Relaxed structures: P4132 Ta3Al2C(100) on Fm-3m KCl(100)

2 cells of Ta3Al2C(100) on 5 of KCl(100), with [01-1] along [01-3]; the film is strained by −0.9% and −0.9% in the plane and +0.9% along its normal. The learned potential PET-MAD placed the film on the substrate, for up to three pairs of terminations. DFT then relaxed up to 6 Å on each side of the interface, with the rest of the substrate held and the rest of the film rigid, and the same atoms of each slab alone.

The interface (28 Al, 14 C, 30 Cl, 30 K and 42 Ta atoms), relaxed in r2SCAN+rVV10:
144
Lattice="4.4126 8.8252 0 -8.8252 4.4126 0 0 0 43.2" pbc="T T F"
Cl -0.002 0.002 6.595
K -2.207 2.208 6.621
Cl -4.415 4.414 6.595
Cl -0.002 4.414 6.595
K -6.62 6.621 6.621
K -2.207 6.621 6.621
K 2.205 6.621 6.621
Cl -4.415 8.827 6.595
Cl -0.002 8.827 6.595
K -2.207 11.033 6.621
Cl -2.204 2.209 9.713
K -8.818 4.418 9.713
K -4.405 4.418 9.713
K 0.007 4.418 9.713
Cl -6.617 6.622 9.713
Cl -2.204 6.622 9.713
Cl 2.209 6.622 9.713
K -4.405 8.83 9.713
K 0.007 8.83 9.713
Cl -2.204 11.035 9.713
Cl 0 0 12.837
K -2.206 2.206 12.837
Cl -4.413 4.413 12.837
Cl 0 4.413 12.837
K -6.619 6.619 12.837
K -2.206 6.619 12.837
K 2.206 6.619 12.837
Cl -4.413 8.825 12.837
Cl 0 8.825 12.837
K -2.206 11.031 12.837
K 0 0 15.957
Cl -2.206 2.206 15.957
K -4.413 4.413 15.957
K 0 4.413 15.957
Cl -6.619 6.619 15.957
Cl -2.206 6.619 15.957
Cl 2.206 6.619 15.957
K -4.413 8.825 15.957
K 0 8.825 15.957
Cl -2.206 11.031 15.957
K -6.631 6.553 18.852
Cl -4.351 4.249 18.987
Cl 4.389 8.82 19.035
Cl 0.081 4.473 19.133
K -2.24 6.535 19.128
Cl -4.468 8.762 19.144
K -2.345 11.012 19.128
K -2.104 2.184 19.221
K 2.204 6.73 19.2
Cl -0.127 8.875 19.429
Cl -6.355 6.005 21.603
K -4.601 3.583 22.012
K 1.093 4.292 22.209
Cl 2.204 7.303 22.333
K -4.475 8.095 22.323
Cl -1.545 2.821 22.443
Cl -2.937 10.621 22.401
K 0.14 0.302 22.665
K -0.522 8.565 22.895
Cl -2.726 5.79 23.006
Ta -1.67 3.914 24.793
C -5.711 6.921 24.791
Ta -3.724 10.51 24.903
Ta 2.444 7.515 25.014
Al 0.35 5.785 25.139
C 1.437 9.29 25.117
Al -6.126 3.649 25.173
Ta -4.156 5.665 25.191
Ta -5.77 8.723 25.715
Al -0.901 1.511 25.835
Ta -3.699 2.264 25.788
Al -2.849 8.205 25.98
C -3.017 4.259 26.37
C -5.213 10.764 26.358
Ta -6.722 6.058 26.495
Ta 0.038 8.268 26.506
Al 0.328 3.822 26.802
Al -1.812 10.48 26.846
Ta -3.976 12.515 26.902
Ta -1.728 5.898 27.016
Ta -4.803 4.273 27.637
Ta 1.815 6.391 27.619
Al -4.343 7.063 27.792
Al 2.279 9.227 27.804
Ta -2.113 3.249 28.144
Ta -4.288 9.851 28.143
C -6.889 4.731 28.174
C -0.238 6.954 28.205
Al -6.581 8.151 28.559
Al 0.062 10.364 28.574
Ta 0.241 1.626 28.754
Ta -1.92 8.257 28.775
Ta -0.235 5.137 29.417
Ta -2.455 11.765 29.406
Al -3.091 5.639 29.571
Al 3.541 7.828 29.554
C -0.836 3.117 29.957
Ta -5.945 5.689 29.956
Ta 0.702 7.886 29.957
C -3.034 9.732 29.966
Al -4.197 3.421 30.366
Al 2.422 5.627 30.366
Ta -2.101 1.438 30.534
Ta -4.308 8.056 30.534
Ta 1.011 3.136 31.183
Ta -1.195 9.755 31.183
Al -8.303 4.703 31.338
Al -1.684 6.909 31.338
Ta -1.721 4.067 31.73
C -5.789 6.967 31.748
C 0.83 9.173 31.748
Ta -3.927 10.686 31.73
Al -6.087 3.589 32.146
Al 0.532 5.796 32.146
Ta -4.108 5.687 32.309
Ta 2.511 7.893 32.309
Ta -3.596 2.182 32.944
Ta -5.803 8.801 32.944
Al -0.757 1.678 33.136
Al -2.964 8.297 33.136
C -3.022 4.226 33.514
Ta -6.744 6.069 33.54
Ta -0.126 8.275 33.54
C -5.228 10.845 33.514
Al 0.375 3.892 33.937
Al -1.831 10.511 33.937
Ta -1.731 5.911 34.026
Ta -3.938 12.53 34.026
Ta -4.874 4.253 34.727
Ta 1.745 6.459 34.727
Al -4.369 7.045 34.993
Al 2.25 9.252 34.993
Ta -2.065 3.242 35.143
Ta -4.271 9.861 35.143
C -6.867 4.795 35.381
C -0.248 7.001 35.381
Ta 0.307 1.61 35.792
Ta -1.9 8.229 35.792
Al -6.648 8.304 35.809
Al -0.029 10.51 35.809
Ta -0.328 5.119 36.332
Ta -2.535 11.737 36.332
Al -3.005 5.47 36.607
Al 3.613 7.677 36.607

The strained slab of P4132 Ta3Al2C(100) alone (28 Al, 14 C and 42 Ta atoms), relaxed in r2SCAN+rVV10:
84
Lattice="4.4126 8.8252 0 -8.8252 4.4126 0 0 0 25.6" pbc="T T F"
C -5.754 6.84 6.878
Ta -1.67 4.043 6.986
Ta -3.804 10.48 7.025
Al -6.2 3.616 7.127
Al 0.444 5.828 7.117
Ta 2.524 7.586 7.242
Ta -4.176 5.625 7.285
C 1.562 9.344 7.358
Ta -5.809 8.664 7.745
Ta -3.703 2.31 7.83
Al -0.926 1.537 7.877
Al -2.866 8.173 8.025
C -3.058 4.26 8.503
C -5.207 10.687 8.485
Ta -6.762 6.04 8.552
Ta 0.031 8.263 8.588
Al 0.329 3.849 8.874
Al -1.817 10.465 8.896
Ta -1.726 5.907 9.049
Ta -3.962 12.484 9.025
Ta -4.848 4.247 9.715
Ta 1.834 6.38 9.707
Al 2.285 9.225 9.847
Al -4.355 7.051 9.852
Ta -2.124 3.249 10.244
C -6.907 4.736 10.267
C -0.225 6.943 10.259
Ta -4.289 9.827 10.258
Al -6.591 8.132 10.633
Al 0.057 10.353 10.64
Ta 0.224 1.621 10.836
Ta -1.914 8.242 10.844
Ta -0.246 5.144 11.489
Ta -2.46 11.75 11.488
Al -3.094 5.633 11.643
Al 3.531 7.821 11.635
C -0.834 3.113 12.04
Ta -5.948 5.679 12.03
Ta 0.702 7.881 12.031
C -3.023 9.716 12.047
Al -4.201 3.41 12.444
Al 2.418 5.616 12.444
Ta -2.105 1.427 12.613
Ta -4.311 8.046 12.613
Ta 1.008 3.125 13.261
Ta -1.198 9.744 13.261
Al -8.307 4.692 13.416
Al -1.688 6.898 13.416
Ta -1.725 4.056 13.808
C -5.792 6.957 13.826
C 0.827 9.163 13.826
Ta -3.931 10.675 13.808
Al -6.091 3.579 14.224
Al 0.528 5.785 14.224
Ta -4.112 5.676 14.387
Ta 2.507 7.883 14.387
Ta -3.6 2.172 15.022
Ta -5.806 8.791 15.022
Al -0.761 1.667 15.214
Al -2.967 8.286 15.214
C -3.025 4.216 15.592
Ta -6.748 6.058 15.618
Ta -0.129 8.264 15.618
C -5.232 10.834 15.592
Al 0.371 3.881 16.015
Al -1.835 10.5 16.015
Ta -1.735 5.9 16.105
Ta -3.941 12.519 16.105
Ta -4.877 4.242 16.805
Ta 1.742 6.448 16.805
Al -4.373 7.035 17.071
Al 2.246 9.241 17.071
Ta -2.069 3.231 17.221
Ta -4.275 9.85 17.221
C -6.871 4.784 17.459
C -0.252 6.99 17.459
Ta 0.303 1.599 17.871
Ta -1.903 8.218 17.871
Al -6.651 8.293 17.887
Al -0.032 10.499 17.887
Ta -0.332 5.108 18.41
Ta -2.538 11.727 18.41
Al -3.009 5.46 18.686
Al 3.61 7.666 18.686

The interface (28 Al, 14 C, 30 Cl, 30 K and 42 Ta atoms), relaxed in r2SCAN+rVV10:
144
Lattice="4.4126 8.8252 0 -8.8252 4.4126 0 0 0 43.2" pbc="T T F"
Cl -0.002 0.002 6.638
Cl -4.415 4.414 6.638
Cl -0.002 4.414 6.638
Cl -4.415 8.827 6.638
Cl -0.002 8.827 6.638
K -2.207 2.208 6.664
K -6.62 6.621 6.664
K -2.207 6.621 6.664
K 2.205 6.621 6.664
K -2.207 11.033 6.664
Cl -2.204 2.209 9.756
K -8.818 4.418 9.756
K -4.405 4.418 9.756
K 0.007 4.418 9.756
Cl -6.617 6.622 9.756
Cl -2.204 6.622 9.756
Cl 2.209 6.622 9.756
K -4.405 8.83 9.756
K 0.007 8.83 9.756
Cl -2.204 11.035 9.756
Cl 0 0 12.88
K -2.206 2.206 12.88
Cl -4.413 4.413 12.88
Cl 0 4.413 12.88
K -6.619 6.619 12.88
K -2.206 6.619 12.88
K 2.206 6.619 12.88
Cl -4.413 8.825 12.88
Cl 0 8.825 12.88
K -2.206 11.031 12.88
K 0 0 16.001
Cl -2.206 2.206 16.001
K -4.413 4.413 16.001
K 0 4.413 16.001
Cl -6.619 6.619 16.001
Cl -2.206 6.619 16.001
Cl 2.206 6.619 16.001
K -4.413 8.825 16.001
K 0 8.825 16.001
Cl -2.206 11.031 16.001
K 2.121 6.628 19.003
Cl -4.386 8.825 18.985
K -2.144 11.094 18.98
Cl 0.01 0.02 19.143
K -2.171 6.619 19.107
Cl -0.067 8.821 19.111
K -2.259 2.139 19.212
Cl -4.332 4.471 19.222
K -6.577 6.632 19.229
Cl -0.052 4.328 19.293
Cl 1.905 6.75 21.908
K -4.476 9.483 21.869
Cl -2.031 11.168 21.896
K -4.367 13.043 22.268
Cl -2.294 1.769 22.504
K -4.358 4.353 22.544
Cl -6.024 6.972 22.573
K -0.298 8.756 22.553
K 0.334 4.253 22.745
Cl -2.826 7.348 23.26
Ta -2.614 1.353 25.009
Ta -4.988 7.784 24.978
Al -4.441 10.655 25.172
Al -2.184 4.081 25.28
C 2.011 4.085 25.473
C -0.11 10.62 25.476
Ta -2.182 6.801 25.667
Ta -0.012 0.166 25.822
Al 2.061 7.43 25.774
Al -4.494 5.14 25.935
Ta -1.861 11.662 26.116
Ta 0.319 5.107 26.18
Ta -6.953 6.574 26.689
Ta -0.324 8.75 26.658
Al -3.128 9.195 26.843
Al -0.913 2.585 26.908
C -7.347 4.459 27.232
C -0.817 6.689 27.259
Ta -3.73 2.635 27.381
Ta -5.942 9.253 27.366
Al -4.246 6.998 27.688
Al 2.365 9.191 27.698
Ta -2.122 5.021 27.941
Ta -4.293 11.613 27.908
Ta -5.649 4.477 28.497
Ta 0.942 6.69 28.495
Al 0.481 3.848 28.691
Al -1.722 10.453 28.667
Ta 0.453 1.006 29.052
C -3.611 3.951 29.11
C 2.987 6.168 29.071
Ta -1.764 7.635 29.071
Al -6.125 7.156 29.47
Al 0.495 9.364 29.467
Ta -1.923 2.638 29.675
Ta -4.138 9.266 29.662
Ta -3.625 5.753 30.326
Ta 2.993 7.955 30.306
Al -0.768 5.261 30.472
Al -2.974 11.88 30.472
C -0.827 1.149 30.869
Ta -4.549 3.013 30.866
Ta 2.07 5.219 30.866
C -3.033 7.768 30.869
Al -6.282 5.269 31.259
Al 0.337 7.475 31.259
Ta 0.443 2.839 31.43
Ta -1.763 9.458 31.43
Ta -4.881 7.757 32.046
Ta 1.738 9.963 32.046
Al -2.175 3.999 32.246
Al -4.381 10.618 32.246
Ta 0.07 0.215 32.65
C 1.886 3.907 32.636
Ta -2.137 6.834 32.65
C -0.321 10.526 32.636
Al -4.386 5.113 33.04
Al 2.233 7.32 33.04
Ta 0.232 5.234 33.213
Ta -1.974 11.852 33.213
Ta -6.868 6.48 33.817
Ta -0.249 8.686 33.817
Al -0.908 2.605 34.025
Al -3.114 9.224 34.025
Ta -3.744 2.597 34.335
Ta -5.951 9.216 34.335
C -7.41 4.43 34.471
C -0.791 6.636 34.471
Al -4.217 6.983 34.851
Al 2.401 9.189 34.851
Ta -2.179 5.001 34.978
Ta -4.386 11.62 34.978
Ta -5.474 4.476 35.611
Ta 1.145 6.682 35.611
Ta 0.441 1.094 35.953
Al 0.347 3.899 35.954
Ta -1.765 7.713 35.953
Al -1.859 10.518 35.954
C -3.576 3.828 36.173
C -5.783 10.447 36.173
Ta -2.084 2.586 36.607
Al -6.158 7.077 36.605
Ta -4.29 9.205 36.607
Al 0.46 9.284 36.605

The strained slab of P4132 Ta3Al2C(100) alone (28 Al, 14 C and 42 Ta atoms), relaxed in r2SCAN+rVV10:
84
Lattice="4.4126 8.8252 0 -8.8252 4.4126 0 0 0 25.6" pbc="T T F"
Al -2.155 4.085 7.016
Ta -4.928 7.936 7.04
Ta 1.691 10.142 7.04
Al -4.361 10.704 7.016
C -6.811 8.4 7.473
C -0.192 10.606 7.473
Ta -0.011 0.198 7.702
Al -4.511 5.201 7.734
Ta -2.218 6.816 7.702
Al 2.108 7.407 7.734
Ta 0.335 5.104 8.059
Ta -1.871 11.723 8.059
Ta -6.942 6.534 8.635
Ta -0.324 8.74 8.635
Al -0.923 2.608 8.807
Al -3.13 9.227 8.807
C -7.405 4.463 9.184
C -0.786 6.669 9.184
Ta -3.725 2.636 9.312
Ta -5.931 9.255 9.312
Al -4.249 6.994 9.632
Al 2.37 9.2 9.632
Ta -2.115 5.01 9.841
Ta -4.321 11.629 9.841
Ta -5.663 4.481 10.427
Ta 0.956 6.688 10.427
Al 0.482 3.848 10.615
Al -1.724 10.467 10.615
Ta 0.445 1.014 10.998
C -3.62 3.966 11.03
C 2.999 6.172 11.03
Ta -1.761 7.633 10.998
Al -6.125 7.164 11.406
Al 0.494 9.37 11.406
Ta -1.93 2.655 11.607
Ta -4.136 9.274 11.607
Ta -3.63 5.765 12.249
Ta 2.989 7.972 12.249
Al -0.77 5.273 12.405
Al -2.976 11.892 12.405
C -0.829 1.162 12.802
Ta -4.551 3.025 12.8
Ta 2.068 5.231 12.8
C -3.035 7.78 12.802
Al -6.284 5.281 13.193
Al 0.334 7.487 13.193
Ta 0.441 2.851 13.364
Ta -1.765 9.47 13.364
Ta -4.883 7.769 13.979
Ta 1.736 9.976 13.979
Al -2.177 4.011 14.179
Al -4.383 10.63 14.179
Ta 0.067 0.227 14.584
C 1.883 3.92 14.569
Ta -2.139 6.846 14.584
C -0.323 10.538 14.569
Al -4.388 5.126 14.974
Al 2.231 7.332 14.974
Ta 0.23 5.246 15.147
Ta -1.977 11.865 15.147
Ta -6.87 6.492 15.75
Ta -0.251 8.698 15.75
Al -0.91 2.617 15.959
Al -3.116 9.236 15.959
Ta -3.747 2.609 16.268
Ta -5.953 9.228 16.268
C -7.413 4.442 16.405
C -0.794 6.649 16.405
Al -4.22 6.995 16.784
Al 2.399 9.201 16.784
Ta -2.182 5.013 16.911
Ta -4.388 11.632 16.911
Ta -5.476 4.488 17.545
Ta 1.142 6.694 17.545
Ta 0.439 1.106 17.886
Al 0.345 3.911 17.887
Ta -1.768 7.725 17.886
Al -1.862 10.53 17.887
C -3.579 3.84 18.107
C -5.785 10.459 18.107
Ta -2.086 2.599 18.541
Al -6.161 7.089 18.538
Ta -4.292 9.217 18.541
Al 0.458 9.296 18.538

The interface (28 Al, 14 C, 30 Cl, 30 K and 42 Ta atoms), relaxed in r2SCAN+rVV10:
144
Lattice="4.4126 8.8252 0 -8.8252 4.4126 0 0 0 43.2" pbc="T T F"
Cl -0.002 0.002 6.649
Cl -4.415 4.414 6.649
Cl -0.002 4.414 6.649
Cl -4.415 8.827 6.649
Cl -0.002 8.827 6.649
K -2.207 2.208 6.675
K -6.62 6.621 6.675
K -2.207 6.621 6.675
K 2.205 6.621 6.675
K -2.207 11.033 6.675
Cl -2.204 2.209 9.767
K -8.818 4.418 9.767
K -4.405 4.418 9.767
K 0.007 4.418 9.767
Cl -6.617 6.622 9.767
Cl -2.204 6.622 9.767
Cl 2.209 6.622 9.767
K -4.405 8.83 9.767
K 0.007 8.83 9.767
Cl -2.204 11.035 9.767
Cl 0 0 12.891
K -2.206 2.206 12.891
Cl -4.413 4.413 12.891
Cl 0 4.413 12.891
K -6.619 6.619 12.891
K -2.206 6.619 12.891
K 2.206 6.619 12.891
Cl -4.413 8.825 12.891
Cl 0 8.825 12.891
K -2.206 11.031 12.891
K 0 0 16.011
Cl -2.206 2.206 16.011
K -4.413 4.413 16.011
K 0 4.413 16.011
Cl -6.619 6.619 16.011
Cl -2.206 6.619 16.011
Cl 2.206 6.619 16.011
K -4.413 8.825 16.011
K 0 8.825 16.011
Cl -2.206 11.031 16.011
K -2.259 2.19 18.992
K -2.238 6.64 19.004
Cl 0.004 4.367 19.1
Cl -0.012 8.79 19.119
Cl -4.375 13.21 19.06
Cl -4.434 4.44 19.159
K 2.15 6.607 19.204
K -6.565 6.652 19.183
K -2.148 11.021 19.201
Cl -4.444 8.916 19.28
Cl -2.314 2 21.908
Cl -2.324 6.787 21.905
K 0.045 0.16 22.032
K -0.349 4.173 22.159
K -4.072 4.515 22.422
K -0.047 8.793 22.359
Cl -1.906 11.437 22.492
Cl 1.736 6.251 22.721
K -4.306 8.988 22.753
Cl -6.743 6.666 22.964
Al -1.869 6.096 24.905
Ta -6.02 3.229 25.084
Ta 0.776 5.751 25.114
Al -4.242 12.544 25.069
Ta -7.477 6.486 25.544
Al -3.458 2.127 25.721
Ta -0.919 8.739 25.776
Al -5.636 8.743 25.887
C -5.876 5.178 26.057
C 0.8 7.577 26.124
Ta -1.031 3.774 26.267
Ta -3.271 10.341 26.413
Al -1.126 0.951 26.538
Al -3.344 7.525 26.533
Ta -3.862 4.724 26.703
Ta 2.745 6.941 26.846
Ta -7.328 4.188 27.508
Ta -0.673 6.404 27.497
Al 1.357 4.407 27.579
Al -0.813 11.012 27.59
C -1.99 4.723 27.933
Ta -5.726 6.556 27.881
Ta 0.898 8.797 27.978
C -4.203 11.343 28.037
Al 0.284 2.179 28.353
Al -1.944 8.784 28.409
Ta -2.564 2.685 28.537
Ta -4.804 9.291 28.587
Ta -3.091 6.16 29.183
Ta 3.535 8.402 29.228
Al -5.053 4.088 29.355
Al 1.559 6.295 29.382
C -4.776 7.419 29.737
Ta -0.681 4.535 29.752
C 1.858 9.676 29.767
Ta -2.884 11.166 29.786
Al -7.272 5.195 30.169
Al -0.659 7.391 30.183
Ta -6.782 8.026 30.335
Ta -0.16 10.25 30.346
Ta -1.071 1.921 30.987
Ta -3.277 8.54 30.987
Al -3.166 3.911 31.159
Al -5.372 10.53 31.159
C 0.2 3.603 31.556
Ta -4.902 6.156 31.553
Ta 1.717 8.362 31.553
C -2.006 10.222 31.556
Al -2.058 6.117 31.941
Al -4.264 12.736 31.941
Ta -5.835 3.424 32.105
Ta 0.784 5.631 32.105
Ta -7.532 6.526 32.741
Ta -0.913 8.732 32.741
Al -3.331 2.027 32.925
Al -5.537 8.646 32.925
Ta -1.093 3.733 33.324
C -5.841 5.229 33.318
C 0.777 7.435 33.318
Ta -3.299 10.352 33.324
Al -1.096 0.935 33.714
Al -3.302 7.554 33.714
Ta -3.787 4.696 33.888
Ta 2.832 6.902 33.888
Ta -7.344 4.185 34.54
Ta -0.726 6.391 34.54
Al 1.4 4.38 34.68
Al -0.806 10.999 34.68
Ta -5.649 6.586 34.995
Ta 0.97 8.792 34.995
C -1.987 4.676 35.08
C -4.193 11.295 35.08
Al 0.346 2.079 35.608
Al -1.86 8.698 35.608
Ta -2.603 2.661 35.771
Ta -4.809 9.28 35.771
Ta -3.126 6.003 36.342
Ta 3.493 8.209 36.342
Al -5.178 4.137 36.478
Al 1.441 6.343 36.478
Ta -0.618 4.428 36.585
C -4.559 7.426 36.603
C 2.059 9.632 36.603
Ta -2.824 11.047 36.585

The strained slab of P4132 Ta3Al2C(100) alone (28 Al, 14 C and 42 Ta atoms), relaxed in r2SCAN+rVV10:
84
Lattice="4.4126 8.8252 0 -8.8252 4.4126 0 0 0 25.6" pbc="T T F"
Al -1.982 6.036 6.93
Al -4.188 12.655 6.93
Ta -5.986 3.421 7.227
Ta 0.633 5.627 7.227
Ta -7.543 6.536 7.741
Ta -0.924 8.743 7.741
Al -3.478 2.155 7.8
Al -5.685 8.774 7.8
C -5.863 5.34 8.137
C 0.756 7.546 8.137
Ta -1.079 3.778 8.385
Ta -3.285 10.397 8.385
Al -1.154 0.939 8.571
Al -3.36 7.558 8.571
Ta -3.893 4.753 8.825
Ta 2.725 6.959 8.825
Ta -7.314 4.218 9.538
Ta -0.695 6.424 9.538
Al 1.363 4.419 9.628
Al -0.843 11.038 9.628
C -2.008 4.761 10.018
Ta -5.738 6.605 9.985
Ta 0.88 8.812 9.985
C -4.214 11.38 10.018
Al 0.249 2.2 10.42
Al -1.957 8.819 10.42
Ta -2.6 2.711 10.601
Ta -4.806 9.33 10.6
Ta -3.106 6.201 11.246
Ta 3.513 8.407 11.246
Al -5.072 4.114 11.409
Al 1.547 6.321 11.409
Ta -0.699 4.566 11.812
C -4.781 7.476 11.796
C 1.838 9.682 11.796
Ta -2.905 11.185 11.812
Al -7.291 5.216 12.216
Al -0.672 7.423 12.216
Ta -6.795 8.066 12.382
Ta -0.176 10.273 12.382
Ta -1.087 1.947 13.027
Ta -3.293 8.566 13.027
Al -3.182 3.937 13.199
Al -5.388 10.556 13.199
C 0.184 3.63 13.596
Ta -4.918 6.183 13.593
Ta 1.701 8.389 13.593
C -2.022 10.248 13.596
Al -2.074 6.144 13.981
Al -4.28 12.763 13.981
Ta -5.851 3.451 14.145
Ta 0.768 5.657 14.145
Ta -7.548 6.552 14.782
Ta -0.929 8.758 14.782
Al -3.347 2.053 14.965
Al -5.553 8.672 14.965
Ta -1.109 3.759 15.364
C -5.858 5.255 15.358
C 0.761 7.461 15.358
Ta -3.315 10.378 15.364
Al -1.112 0.962 15.754
Al -3.318 7.581 15.754
Ta -3.803 4.722 15.928
Ta 2.816 6.929 15.928
Ta -7.361 4.211 16.58
Ta -0.742 6.418 16.58
Al 1.384 4.407 16.72
Al -0.822 11.026 16.72
Ta -5.665 6.613 17.035
Ta 0.954 8.819 17.035
C -2.003 4.703 17.12
C -4.209 11.322 17.12
Al 0.33 2.106 17.648
Al -1.876 8.725 17.648
Ta -2.619 2.688 17.811
Ta -4.825 9.306 17.811
Ta -3.142 6.029 18.382
Ta 3.477 8.236 18.382
Al -5.194 4.163 18.518
Al 1.425 6.369 18.518
Ta -0.634 4.455 18.625
C -4.576 7.452 18.643
C 2.043 9.659 18.643
Ta -2.84 11.074 18.625
